Relaxed surfaces of Be2SnGeP4 (I-4)

Miller indices refer to the conventional cell with roughly a = 5.3 Å, c = 10.7 Å. A slab's termination, or an adsorbate's site, needn't be the most stable one. Unless it was free, the lattice is the bulk crystal's, which may come from another functional.

A (233) slab (32 Be, 16 Ge, 64 P and 16 Sn atoms), relaxed in r2SCAN with the first 46 atoms held:
128
Lattice="11.8914 0 0 4.7207 18.5093 0 0 0 25.1408" pbc="T T F"
P 5.327 1.112 10.838
P 13.633 10.367 10.838
Ge 1.203 2.726 10.873
Ge 9.509 11.981 10.873
P 2.899 4.316 11.186
Sn 10.711 5.608 11.213
P 11.205 13.57 11.186
Sn 7.126 14.863 11.213
P 12.631 7.197 11.29
P 9.046 16.452 11.29
P 1.79 0.554 11.537
P 10.096 9.809 11.537
Be 8.328 8.491 11.552
Be 4.743 17.745 11.552
Be 9.531 2.118 11.892
Be 5.946 11.373 11.892
P 11.272 3.387 12.196
Ge 7.148 5.001 12.231
P 7.687 12.642 12.196
Ge 15.454 14.255 12.231
P 8.845 6.59 12.543
P 5.26 15.845 12.543
P 10.271 0.217 12.648
Sn 4.766 7.883 12.57
P 6.686 9.472 12.648
Sn 13.072 17.138 12.57
Be 5.968 1.511 12.91
P 7.736 2.829 12.895
Be 14.274 10.765 12.91
P 4.15 12.083 12.895
Be 3.585 4.393 13.249
Be 11.891 13.648 13.249
P 5.327 5.661 13.554
Ge 13.094 7.275 13.589
P 13.633 14.916 13.554
Ge 9.509 16.53 13.589
Sn 2.405 0.903 13.928
P 2.899 8.865 13.901
Sn 10.711 10.158 13.928
P 11.205 18.12 13.901
P 4.325 2.492 14.005
P 12.631 11.746 14.005
Be 11.914 3.785 14.267
P 1.79 5.103 14.252
Be 8.328 13.04 14.267
P 10.096 14.358 14.252
P 6.211 0.86 7.314
P 4.659 2.464 7.381
P 12.805 11.74 7.369
P 13.442 9.617 7.467
Sn 9.583 17.271 7.703
Ge 5.654 16.619 7.832
Be 2.794 1.625 7.945
Ge 9.588 7.503 7.861
Sn 10.682 1.154 7.961
Be 10.898 11.038 8.007
P 10.289 14.987 7.985
P 1.87 5.071 8.119
Sn 7.031 10.318 8.096
Be 11.818 4.746 8.196
Be 8.487 13.969 8.301
P 1.176 2.935 8.529
P 11.477 9.067 8.493
P 7.427 18.12 8.46
P 9.028 11.92 8.593
P 9.959 5.322 8.802
P 6.479 14.536 8.789
Be 8.395 3.995 9.292
Be 4.857 13.229 9.264
P 7.835 8.236 9.368
Ge 3.319 9.654 9.354
P 16.036 17.574 9.432
Ge 7.132 0.565 9.521
Be 6.125 6.989 9.541
Be 14.404 16.279 9.596
P 5.171 11.172 9.683
P 8.957 2.013 9.761
Sn 4.724 3.292 9.777
Sn 13.04 12.536 9.765
P 6.625 4.949 9.932
P 14.954 14.22 9.925
P 4.085 7.499 10.043
Be 2.314 6.074 10.109
Be 10.677 15.462 10.139
P 12.423 16.837 10.115
Be 8.298 18.343 10.528
Be 11.914 9.123 10.602
Be 5.943 15.88 14.564
Be 9.471 6.6 14.654
P 11.227 7.912 14.869
P 7.666 17.193 14.884
Ge 10.627 0.173 15.025
Ge 7.02 9.429 15.03
P 12.335 1.826 15.189
P 8.741 11.082 15.184
Sn 8.373 3.134 15.348
P 6.653 13.959 15.283
P 10.313 4.711 15.378
Sn 4.674 12.404 15.358
Be 5.969 6.045 15.484
P 16.086 16.525 15.599
Be 14.302 15.242 15.689
P 7.746 7.342 15.778
Be 3.729 8.945 16.064
Be 11.925 18.282 16.071
Ge 4.776 2.581 16.335
Ge 13.125 11.843 16.315
P 12.537 16.281 16.321
P 8.976 0.959 16.432
P 5.389 10.255 16.406
P 6.466 4.203 16.582
Sn 2.401 5.489 16.71
P 4.402 6.993 16.665
Be 12.285 8.121 16.72
Sn 10.63 14.712 16.722
Be 8.733 17.488 16.732
Be 1.593 2.347 16.767
P 13.726 9.642 16.808
Be 9.903 11.568 16.756
P 14.774 13.406 16.768
P 5.43 0.488 17.039
Ge 6.67 15.229 17.217
Ge 10.293 5.616 17.55
P 3.049 3.259 17.792
P 11.362 12.488 17.775
Sn 6.623 6.495 18.107
P 12.392 6.488 18.08
P 8.755 15.805 18.071

A (233) slab (32 Be, 16 Ge, 64 P and 16 Sn atoms), relaxed in r2SCAN with the first 46 atoms held:
128
Lattice="11.8914 0 0 4.7207 18.5093 0 0 0 25.1408" pbc="T T F"
P 5.327 1.112 10.838
P 13.633 10.367 10.838
Ge 1.203 2.726 10.873
Ge 9.509 11.981 10.873
P 2.899 4.316 11.186
Sn 10.711 5.608 11.213
P 11.205 13.57 11.186
Sn 7.126 14.863 11.213
P 12.631 7.197 11.29
P 9.046 16.452 11.29
P 1.79 0.554 11.537
P 10.096 9.809 11.537
Be 8.328 8.491 11.552
Be 4.743 17.745 11.552
Be 9.531 2.118 11.892
Be 5.946 11.373 11.892
P 11.272 3.387 12.196
Ge 7.148 5.001 12.231
P 7.687 12.642 12.196
Ge 15.454 14.255 12.231
P 8.845 6.59 12.543
P 5.26 15.845 12.543
P 10.271 0.217 12.648
Sn 4.766 7.883 12.57
P 6.686 9.472 12.648
Sn 13.072 17.138 12.57
Be 5.968 1.511 12.91
P 7.736 2.829 12.895
Be 14.274 10.765 12.91
P 4.15 12.083 12.895
Be 3.585 4.393 13.249
Be 11.891 13.648 13.249
P 5.327 5.661 13.554
Ge 13.094 7.275 13.589
P 13.633 14.916 13.554
Ge 9.509 16.53 13.589
Sn 2.405 0.903 13.928
P 2.899 8.865 13.901
Sn 10.711 10.158 13.928
P 11.205 18.12 13.901
P 4.325 2.492 14.005
P 12.631 11.746 14.005
Be 11.914 3.785 14.267
P 1.79 5.103 14.252
Be 8.328 13.04 14.267
P 10.096 14.358 14.252
P 6.207 0.857 7.304
P 4.661 2.47 7.364
P 13.541 9.584 7.447
P 12.779 11.643 7.411
Sn 9.571 17.274 7.696
Ge 5.646 16.621 7.803
Be 2.792 1.631 7.921
Sn 6.987 10.375 7.873
Sn 10.663 1.102 7.95
Be 10.806 11.096 7.964
P 10.289 14.994 7.974
P 1.894 5.101 8.12
Be 11.856 4.719 8.155
Be 8.485 13.99 8.299
P 11.486 9.145 8.437
P 7.418 18.129 8.449
P 1.183 2.959 8.519
Ge 9.733 7.532 8.587
P 8.981 11.93 8.597
P 9.958 5.243 8.734
P 6.48 14.546 8.783
Be 8.346 3.963 9.287
Be 4.876 13.22 9.257
P 7.731 8.308 9.371
Ge 3.363 9.67 9.39
P 16.038 17.563 9.43
Ge 7.122 0.558 9.515
Be 6.096 6.945 9.529
Be 14.4 16.275 9.585
P 5.224 11.161 9.653
P 8.958 2.006 9.75
Sn 4.707 3.273 9.769
Sn 13.058 12.55 9.796
P 6.609 4.933 9.927
P 14.971 14.218 9.906
P 4.086 7.501 10.033
Be 2.32 6.08 10.112
Be 10.671 15.465 10.134
P 12.425 16.835 10.108
Be 8.296 18.342 10.521
Be 11.91 9.127 10.611
Be 5.937 15.881 14.569
Be 9.487 6.598 14.655
P 11.229 7.912 14.872
P 7.665 17.192 14.879
Ge 10.624 0.16 15.03
Ge 7.019 9.424 15.037
P 12.327 1.827 15.175
P 8.739 11.079 15.179
P 6.648 13.956 15.285
Sn 8.379 3.128 15.357
P 10.315 4.709 15.376
Sn 4.668 12.401 15.365
Be 5.975 6.055 15.483
P 16.097 16.53 15.638
Be 14.311 15.237 15.695
P 7.75 7.336 15.771
Be 3.685 8.941 16.046
Be 11.904 18.263 16.056
Ge 4.782 2.553 16.34
Ge 13.129 11.818 16.322
P 12.54 16.267 16.341
P 8.961 0.944 16.423
P 5.367 10.234 16.392
P 6.458 4.203 16.56
Sn 2.411 5.484 16.716
P 4.402 6.995 16.658
Be 12.293 8.13 16.727
Sn 10.634 14.703 16.728
Be 8.739 17.496 16.729
Be 1.592 2.352 16.751
Be 9.902 11.562 16.757
P 14.768 13.396 16.77
P 13.72 9.65 16.919
P 5.436 0.482 17.093
Ge 6.664 15.204 17.234
Ge 10.309 5.596 17.564
P 3.049 3.249 17.783
P 11.36 12.479 17.772
Sn 6.617 6.483 18.102
P 12.402 6.475 18.073
P 8.753 15.805 18.062

A (123) slab (24 Be, 12 Ge, 48 P and 12 Sn atoms), relaxed in r2SCAN with the first 38 atoms held:
96
Lattice="11.8465 0 0 2.3693 12.8007 0 0 0 26.185" pbc="T T F"
P 3.986 2.545 10.985
P 5.17 8.946 10.985
Be 11.846 1.076 11.081
Be 13.031 7.476 11.081
P 2.818 5.997 11.163
P 4.002 12.397 11.163
Sn 10.662 4.605 11.574
Sn 11.846 11.005 11.574
P 0.753 3.043 11.731
P 1.938 9.444 11.731
Ge 8.293 1.733 12.066
Ge 9.477 8.134 12.066
P 10.213 0.433 12.416
P 11.398 6.833 12.416
Be 7.108 5.262 12.559
Be 8.293 11.663 12.559
P 8.724 3.861 12.955
P 9.909 10.261 12.955
P 6.372 0.912 13.134
Be 4.739 2.391 13.051
P 7.556 7.312 13.134
Be 5.923 8.791 13.051
Sn 3.554 5.92 13.544
Sn 4.739 12.321 13.544
P 5.492 4.359 13.701
P 6.676 10.759 13.701
Ge 1.185 3.049 14.037
Ge 2.369 9.449 14.037
P 3.106 1.748 14.386
P 4.29 8.149 14.386
Be 10.662 0.178 14.529
Be 11.846 6.578 14.529
P 1.616 5.177 14.926
P 2.801 11.577 14.926
Be 9.477 3.707 15.022
Be 10.662 10.107 15.022
P 11.11 2.228 15.104
P 12.295 8.628 15.104
P 5.905 9.347 7.315
Ge 11.765 5.432 7.728
P 4.783 7.444 7.691
Ge 12.819 12.03 7.709
P 3.264 0.323 7.793
Be 4.769 11.135 7.773
Sn 1.413 1.986 8.091
Sn 2.522 8.401 8.091
P 1.965 4.318 8.392
P 2.857 10.768 8.488
P 11.082 1.185 8.989
P 12.27 7.483 8.971
Be 10.816 9.002 9.04
Be 9.565 2.616 9.1
Sn 5.679 3.276 9.103
P 11.096 11.093 9.146
P 9.922 4.69 9.161
Sn 7.044 9.65 9.532
Be 8.378 6.071 9.576
Be 9.609 12.535 9.569
P 9.024 8.108 9.749
P 7.747 1.783 9.791
Ge 3.549 0.438 10.121
Ge 4.789 6.859 10.105
P 6.561 5.377 10.403
P 7.793 11.866 10.429
Be 2.361 3.911 10.559
Be 3.538 10.349 10.604
Sn 7.146 0.762 15.49
P 10.184 5.657 15.627
Sn 8.199 7.183 15.57
P 11.454 12.038 15.691
Ge 7.034 10.674 15.994
Ge 5.782 4.413 16.058
P 7.763 3.082 16.268
P 8.995 9.431 16.306
Be 3.576 1.503 16.614
Be 4.838 7.803 16.599
P 5.168 0.007 16.879
Be 2.389 4.947 16.992
P 5.152 9.869 16.987
Be 3.552 11.334 17.002
P 3.994 3.505 17.138
P 6.399 6.398 17.069
P 1.862 0.532 17.295
P 3.068 6.936 17.285
Sn 11.868 2.181 17.516
Sn 13.124 8.624 17.536
Ge 11.146 5.879 17.701
Be 8.681 2.351 17.916
Ge 11.943 12.004 18.034
Be 9.918 9.412 18.203
Be 8.795 12.027 18.298
P 12.627 4.39 18.487
P 2.031 10.799 18.472
P 11.133 7.792 18.906
P 10.003 1.318 19.008
P 10.223 11.168 19.374

A (100) slab (8 Be, 4 Ge, 16 P and 4 Sn atoms), relaxed in r2SCAN:
32
Lattice="5.2979 0 0 0 10.646 0 0 0 25.277" pbc="T T F"
P 0.477 1.037 7.238
P 4.469 9.857 7.339
Sn 2.506 0.175 8.618
Ge 4.895 2.823 8.759
Be 5.005 8.454 8.885
Be 3.25 4.669 9.044
P 3.941 6.665 9.654
P 1.525 3.768 9.876
P 1.201 9.258 10.093
P 3.926 1.388 10.323
Sn 0.111 5.293 11.266
Ge 2.691 7.932 11.283
Be 5.233 10.629 11.313
Be 2.59 2.623 11.412
P 1.173 1.356 12.47
P 4.161 9.251 12.574
P 3.786 3.928 12.703
P 1.476 6.679 12.808
Be 0.059 7.946 13.865
Ge 5.256 2.609 13.994
Be 2.714 5.306 13.964
Sn 2.538 10.616 14.011
P 4.021 6.711 14.954
P 1.448 3.935 15.184
P 1.124 9.091 15.401
P 4.006 1.342 15.623
Be 4.697 9.992 16.233
Be 2.942 3.131 16.392
Ge 3.052 8.146 16.518
Sn 0.143 5.498 16.659
P 3.477 4.534 17.938
P 2.172 6.36 18.039

A (211) slab (20 Be, 10 Ge, 40 P and 10 Sn atoms), relaxed in r2SCAN with the first 28 atoms held:
80
Lattice="9.9249 0 0 -0.0537 13.018 0 0 0 25.8436" pbc="T T F"
Be 1.414 2.162 11.187
Be 1.387 8.671 11.187
P 1.903 4.261 11.483
P 1.876 10.77 11.483
Ge 7.79 3.246 11.765
Ge 7.764 9.755 11.765
Sn 4.242 4.33 12.344
P 8.51 5.419 12.276
Sn 4.215 10.839 12.344
P 8.483 11.928 12.276
P 5.121 0.149 12.602
P 5.095 6.658 12.602
Be 0.694 5.413 12.922
Be 0.667 11.923 12.922
P 1.46 0.979 13.013
P 1.433 7.488 13.013
Be 7.07 6.497 13.5
Be 7.043 13.006 13.5
P 7.586 2.088 13.795
P 7.559 8.597 13.795
Ge 3.548 1.072 14.078
Ge 3.522 7.581 14.078
P 4.268 3.246 14.589
P 4.241 9.755 14.589
Sn 0 2.156 14.656
Sn -0.027 8.665 14.656
P 0.853 4.485 14.915
P 0.826 10.994 14.915
Ge 6.239 7.927 7.261
Sn 3.769 2.163 7.592
P 3.386 11.221 7.725
P 6.684 2.443 7.819
P 3.658 4.656 7.88
Sn 3.742 8.765 7.937
P 9.783 5.214 8.233
Be 5.359 11.719 8.247
P 9.849 11.884 8.288
Be 8.659 3.372 8.623
P 6.594 10.005 8.633
Be 5.601 4.181 8.889
Be 8.785 10.176 8.908
P 6.229 0.552 9.009
P 6.078 6.363 9.13
Ge 1.985 5.275 9.356
Ge 1.987 11.967 9.426
P 2.839 1.137 9.875
P 2.712 7.532 9.889
Sn 8.44 6.43 9.954
Sn 8.41 12.997 9.987
P 9.34 2.287 10.315
P 9.342 8.765 10.35
Be 4.856 7.411 10.593
Be 4.908 1.125 10.663
P 5.745 9.488 10.656
P 5.672 3.161 10.773
Be 6.365 3.213 15.26
Be 6.356 9.722 15.31
P 7.155 5.258 15.406
P 7.022 11.837 15.476
Be 2.783 4.332 15.807
Be 2.739 10.91 15.857
P 3.362 6.483 16.143
P 3.383 12.972 16.136
Ge 9.178 11.796 16.4
Ge 9.307 5.255 16.471
P 9.86 0.976 16.926
Sn 5.76 6.705 16.937
P 9.88 7.435 16.905
Be 2.031 1.231 17.074
Be 1.996 7.817 17.154
P 6.439 2.406 17.344
P 6.436 9.005 17.463
Sn 5.64 12.846 17.494
P 1.979 9.866 17.615
P 2.287 3.243 17.664
Be 8.511 8.828 17.663
Be 8.649 2.531 17.75
Ge 4.764 3.99 18.026
P 9.865 10.407 18.183
P 0.176 4.027 18.367

A (113) slab (16 Be, 8 Ge, 32 P and 8 Sn atoms), relaxed in r2SCAN with the first 24 atoms held:
64
Lattice="7.4924 0 0 3.7462 15.4804 0 0 0 24.3593" pbc="T T F"
P 1.675 5.49 10.358
P 5.817 5.365 10.476
Ge 1.873 3.19 10.779
Be 5.619 3.19 10.779
P 3.832 8.837 11.004
P 7.407 8.549 11.277
Sn 3.746 6.38 11.423
Be 7.492 6.38 11.423
P 9.168 11.87 11.646
P 5.817 11.745 11.764
Be 5.619 9.571 12.067
Ge 9.365 9.571 12.067
P 3.832 15.217 12.293
P 7.407 14.93 12.565
Sn 3.746 12.761 12.711
Be 7.492 12.761 12.711
P 5.421 2.77 12.934
P 2.071 2.645 13.052
Be 1.873 0.47 13.355
Ge 5.619 0.47 13.355
P 7.578 6.117 13.581
P 3.66 5.83 13.853
Be 3.746 3.661 13.999
Sn 7.492 3.661 13.999
P 7.476 5.293 6.953
P 3.689 5.017 7.076
Sn 0.845 3.118 7.652
P 5.429 8.131 7.704
Be 3.357 3.231 7.943
Be 1.884 5.796 8.085
Ge 5.56 5.855 8.165
P 2.044 7.892 8.319
P 7.55 11.573 8.36
Be 3.792 9.016 8.718
Sn 7.419 9.124 8.775
P 3.629 11.11 8.987
P 5.383 14.533 8.954
Be 9.337 12.257 9.441
P 9.623 14.367 9.365
Ge 5.617 12.272 9.458
P 3.85 2.388 9.786
P 7.407 2.212 9.893
Sn 7.463 15.338 10.036
Be 0.054 0.006 10.082
P 5.607 9.151 14.254
P 9.506 9.055 14.361
Be 1.844 6.878 14.604
Ge 5.655 6.851 14.661
Be 3.81 10.049 14.821
P 7.601 12.324 14.926
P 3.699 12.181 15.242
Be 9.392 13.359 15.467
P 1.889 0.095 15.566
Ge 5.689 13.314 15.666
P 9.473 15.462 15.663
Sn 7.537 9.871 15.861
Be 7.547 0.903 16.089
P 3.856 3.394 16.227
P 7.426 2.982 16.518
Be 5.759 4.313 16.704
Ge 1.802 4.356 16.68
P 8.567 6.47 16.775
P 6.34 6.33 16.888
Sn 3.796 0.912 17.191

A (123) slab (12 Be, 6 Ge, 24 P and 6 Sn atoms), relaxed in r2SCAN with the first 18 atoms held:
48
Lattice="6.5091 0 0 -2.156 11.6486 0 0 0 25.6924" pbc="T T F"
P 0.1 1.679 10.67
Sn 0.041 9.646 11.081
P 3.38 0.187 11.238
Ge 3.295 7.839 11.574
P 4.225 9.964 11.923
Be 0.041 6.031 12.066
P 1.125 7.876 12.463
Be 3.295 4.224 12.559
P 4.453 6.099 12.641
Sn 0.041 2.417 13.051
P 1.224 4.607 13.209
Ge 3.295 0.61 13.544
P 4.225 2.736 13.893
Be 4.394 10.451 14.037
P 1.125 0.647 14.433
Be 1.139 8.644 14.529
P 2.297 10.519 14.611
Sn 4.394 6.837 15.022
Sn 4.218 1.177 7.248
P -0.018 2.614 7.446
Ge -1.301 10.677 7.358
P 1.516 1.182 8.215
P 3.086 10.836 8.497
Sn 2.201 5.091 8.604
P -0.027 8.985 8.636
Be 2.091 9.011 8.579
Be -1.112 7.205 9.085
P 3.286 7.378 9.271
Ge 5.554 3.445 9.595
P -0.002 5.557 9.903
Be 2.246 1.7 10.218
P 3.322 3.542 10.392
Be 3.284 11.465 10.599
P -0.923 9.018 15.17
Ge 1.234 4.959 15.509
P 2.072 7.117 15.856
Be 4.396 3.215 16.1
P 5.555 5.043 16.38
Be 1.199 1.402 16.541
P 2.338 3.24 16.538
P 5.616 1.64 16.735
Sn 2.146 11.2 17.104
Ge -1.051 9.494 17.506
Be -0.484 6.427 17.824
Be 1.93 8.012 17.782
P -0.159 11.605 17.94
P 3.326 9.464 18.446
P 0.11 7.989 18.878

A (102) slab (24 Be, 12 Ge, 48 P and 12 Sn atoms), relaxed in r2SCAN with the first 44 atoms held:
96
Lattice="10.5958 0 0 0 15.0203 0 0 0 25.5451" pbc="T T F"
Ge 0 0.018 10.714
Ge 5.298 0.018 10.714
P 3.773 1.8 10.731
P 9.071 1.8 10.731
Sn 0 3.773 10.714
Sn 5.298 3.773 10.714
Be 0 7.528 10.714
Be 5.298 7.528 10.714
Be 0 11.283 10.714
Be 5.298 11.283 10.714
P 4.053 13.058 10.895
P 9.351 13.058 10.895
P 1.525 0.044 12.497
P 6.823 0.044 12.497
P 1.245 11.472 12.488
P 6.543 11.472 12.488
Be 2.649 1.904 12.592
Be 7.947 1.904 12.592
Ge 2.649 5.659 12.592
Ge 7.947 5.659 12.592
P 1.124 7.442 12.609
P 6.422 7.442 12.609
Sn 2.649 9.414 12.592
Sn 7.947 9.414 12.592
Be 2.649 13.169 12.592
Be 7.947 13.169 12.592
P 1.404 3.679 12.773
P 6.702 3.679 12.773
P 3.894 2.094 14.366
P 9.192 2.094 14.366
P 4.174 5.685 14.374
P 9.472 5.685 14.374
Sn 0 0.035 14.469
Sn 5.298 0.035 14.469
Be 0 3.791 14.469
Be 5.298 3.791 14.469
Be 0 7.546 14.469
Be 5.298 7.546 14.469
Ge 0 11.301 14.469
Ge 5.298 11.301 14.469
P 3.773 13.083 14.486
P 9.071 13.083 14.486
P 4.053 9.321 14.65
P 9.351 9.321 14.65
P 1.095 1.993 7.429
Sn 3.005 13.033 8.509
P 6.378 0.208 8.631
P 1.2 0.187 8.667
P 1.564 3.708 8.747
P 6.724 3.775 8.687
P 6.358 11.065 8.688
P 1.138 7.414 8.767
P 6.475 7.377 8.796
P 1.156 11.202 8.802
Be 2.495 1.837 9.132
Be 2.371 5.772 9.132
Be 7.564 1.928 9.224
Sn 7.586 13.131 9.17
Be 7.586 5.617 9.251
Ge 7.607 9.215 9.276
Ge 2.255 9.295 9.259
P 3.88 5.836 10.608
P 9.2 5.86 10.609
P 4.172 9.398 10.583
P 9.486 9.416 10.594
P 1.363 7.727 16.183
P 6.495 3.69 16.296
P 1.269 3.819 16.33
P 6.453 7.739 16.288
Be 7.879 9.407 16.341
P 1.525 11.35 16.27
P 6.797 11.309 16.3
Ge 2.653 1.936 16.407
Ge 8.005 1.884 16.395
Sn 7.934 5.753 16.393
Be 2.644 9.479 16.351
Be 2.701 13.196 16.42
Be 7.963 13.17 16.422
P 1.413 14.965 16.527
Sn 2.961 5.772 16.612
P 6.693 14.949 16.563
Be 5.209 3.045 17.718
Be 4.941 0.04 17.831
Be 10.282 0.097 17.8
Be 10.346 3.841 17.769
Ge 10.326 7.603 17.75
Sn 4.855 11.277 17.92
Sn 10.231 11.426 17.892
P 9.393 1.995 18.191
Ge 5.008 7.251 18.19
P 3.612 9.206 18.322
P 3.824 1.812 18.404
P 8.977 9.318 18.364
P 3.753 13.38 18.36
P 9.051 13.461 18.356
P 9.39 5.645 18.463

A (312) slab (14 Be, 7 Ge, 28 P and 7 Sn atoms), relaxed in r2SCAN with the first 22 atoms held:
56
Lattice="6.5091 0 0 -2.1151 14.3632 0 0 0 25.4439" pbc="T T F"
P 5.437 2.274 10.563
Be 4.353 0.66 11.54
Be 5.452 4.25 11.54
Sn 0.041 7.841 11.54
Ge 1.139 11.432 11.54
P 3.38 4.974 11.751
P 2.256 1.103 11.912
P 4.225 8.65 11.934
P -1.031 12.069 12.161
Sn 2.197 3.273 13.138
Ge 3.295 6.864 13.138
Be 4.394 10.455 13.138
Be -1.017 14.046 13.138
P 5.536 0.406 13.349
P -0.128 4.083 13.532
P 2.297 10.898 13.51
P 1.125 7.501 13.759
Ge 5.452 2.296 14.736
Be 0.041 5.887 14.736
Be 1.139 9.478 14.736
Sn 2.238 13.069 14.736
P -0.932 10.202 14.947
P 0.207 7.128 7.006
Be -0.522 8.992 7.473
Ge 5.247 6.159 8.431
P -1.03 14.12 8.421
P 0.283 10.592 8.524
P 1.925 3.4 8.594
Sn 4.387 3.482 8.595
P 4.55 10.187 8.585
P 3.069 6.889 8.898
Be 0.575 12.845 8.859
Ge 1.158 1.625 9.905
Be 2.137 5.214 9.887
Be 3.448 8.755 9.898
Sn 4.384 12.404 9.873
P 1.366 9.597 10.176
P 2.048 13.193 10.321
P 0.062 5.653 10.35
P -0.088 13.946 15
P 4.446 6.411 15.121
P 3.255 2.901 15.429
Be 3.081 4.988 15.99
Ge -0.856 12.163 16.247
Be 2.115 1.231 16.392
Sn 4.61 8.505 16.621
P 1.158 5.69 16.657
P 2.079 9.273 16.744
P 0.015 1.863 16.776
P 3.504 12.69 16.913
Be 5.197 0.313 17.463
Sn 5.778 4.247 17.548
Be 2.075 11.248 17.466
P 3.169 0.226 17.999
Ge 0.703 7.717 18.005
P 0.49 12.482 18.15

A (114) slab (10 Be, 5 Ge, 20 P and 5 Sn atoms), relaxed in r2SCAN with the first 16 atoms held:
40
Lattice="7.4924 0 0 3.7462 9.1907 0 0 0 24.2975" pbc="T T F"
P 3.832 8.657 10.419
Sn 3.746 6.166 10.489
Be 7.492 6.166 10.489
P 7.407 8.334 10.649
P 5.421 2.379 11.479
Be 1.873 0.043 11.574
Ge 5.619 0.043 11.574
P 2.071 2.239 11.579
P 7.578 5.603 12.589
Be 3.746 3.112 12.659
Sn 7.492 3.112 12.659
P 3.66 5.28 12.818
P 5.421 8.516 13.649
Ge 5.619 6.18 13.744
Be 9.365 6.18 13.744
P 9.563 8.376 13.748
P 5.67 8.18 6.825
P 9.511 8.081 6.859
Be 3.812 8.98 7.386
Ge 4.8 6.257 7.541
Be 9.95 6.26 7.653
P 3.838 2.374 8.06
Sn 7.633 9.043 8.175
P 7.433 1.323 8.863
Ge 1.942 2.76 9.333
P 9.145 5.219 9.318
Be 5.496 2.871 9.399
P 5.833 5.194 9.394
Be 0.073 0.057 14.843
P 3.673 2.564 14.794
Sn 3.716 0.06 14.879
P 7.439 2.238 15.026
Be 5.578 3.166 15.416
P 9.078 5.518 15.839
P 5.697 5.238 15.916
Ge 1.836 3.081 16.356
Be 7.294 6.451 16.509
Sn 3.684 6.599 16.568
P 4.615 8.776 17.108
P 6.803 8.39 17.184

A (116) slab (28 Be, 14 Ge, 56 P and 14 Sn atoms), relaxed in r2SCAN with the first 46 atoms held:
112
Lattice="12.4354 0 0 0 14.9847 0 0 0 25.5049" pbc="T T F"
Sn 2.279 0 11.415
Be 8.496 1.873 11.415
Be 2.279 3.746 11.415
Ge 8.496 5.619 11.415
Sn 2.279 7.492 11.415
Be 8.496 9.365 11.415
Be 2.279 11.239 11.415
Ge 8.496 13.112 11.415
P 10.813 5.817 11.73
P 10.813 13.31 11.73
P 10.658 1.675 11.803
P 4.743 7.407 11.781
P 10.658 9.168 11.803
P 4.743 14.899 11.781
P 4.386 3.832 11.951
P 4.386 11.324 11.951
Be 11.328 0 13.019
Ge 5.111 1.873 13.019
Sn 11.328 3.746 13.019
Be 5.111 5.619 13.019
Be 11.328 7.492 13.019
Ge 5.111 9.365 13.019
Sn 11.328 11.239 13.019
Be 5.111 13.112 13.019
P 7.427 2.071 13.333
P 7.427 9.563 13.333
P 1.358 3.66 13.385
P 7.272 5.421 13.407
P 1.358 11.153 13.385
P 7.272 12.914 13.407
P 1 0.086 13.554
P 1 7.578 13.554
Sn 7.943 0 14.622
Be 1.725 1.873 14.622
Be 7.943 3.746 14.622
Ge 1.725 5.619 14.622
Sn 7.943 7.492 14.622
Be 1.725 9.365 14.622
Be 7.943 11.239 14.622
Ge 1.725 13.112 14.622
P 4.041 5.817 14.937
P 4.041 13.31 14.937
P 3.886 1.675 15.01
P 10.408 7.407 14.988
P 3.886 9.168 15.01
P 10.408 14.899 14.988
P 1.393 0.073 7.414
Sn 9.47 14.086 8.216
P 4.993 13.306 8.345
P 4.876 1.57 8.4
P 5.199 5.762 8.435
Sn 9.365 6.642 8.433
P 11.663 7.492 8.418
P 5.099 9.12 8.362
P 11.417 11.324 8.449
Be 2.781 1.413 8.539
P 11.402 3.827 8.462
Ge 2.755 13.575 8.51
Ge 3.092 6.464 8.639
Be 3.111 8.787 8.731
P 11.931 14.959 8.652
Be 9.419 4.114 8.757
Be 9.462 11.381 8.837
Sn 5.422 11.177 9.641
Be 5.598 0.022 9.701
Sn 5.464 3.611 9.66
Be 11.886 5.62 9.717
Be 5.67 7.524 9.737
Ge 11.815 9.396 9.736
Ge 11.876 2.033 9.813
Be 11.883 13.038 9.823
P 1.717 9.576 10.136
P 7.909 0.053 10.179
P 1.726 2.12 10.209
P 8.006 3.627 10.212
P 1.621 5.414 10.155
P 7.96 11.16 10.216
P 7.831 7.584 10.27
P 1.533 12.862 10.307
P 10.049 11.312 15.233
P 10.064 3.844 15.266
Be 10.692 13.186 16.228
Be 4.406 14.903 16.234
Ge 10.716 1.816 16.303
Be 10.794 5.704 16.288
Be 4.394 7.468 16.259
Ge 10.761 9.296 16.304
Sn 4.467 11.251 16.324
Sn 4.178 3.777 16.47
P 0.672 2.062 16.61
P 0.692 9.559 16.62
P 0.384 12.98 16.592
P 6.839 3.678 16.711
P 0.579 5.527 16.699
P 7.018 11.156 16.689
P 6.494 0.103 16.771
P 6.49 7.614 16.759
Be 1.681 3.807 17.178
Be 7.642 1.774 17.422
Ge 7.66 5.748 17.4
Be 7.697 9.221 17.439
Be 1.432 11.387 17.429
Ge 7.709 13.251 17.428
Sn 1.578 14.938 17.534
Sn 1.808 7.558 17.661
P 9.528 1.178 18.233
P 9.685 6.396 18.152
P 9.567 8.628 18.242
P 9.707 13.93 18.166
P 4.008 7.597 18.443
P 3.246 11.895 18.436
P 3.652 14.084 18.419
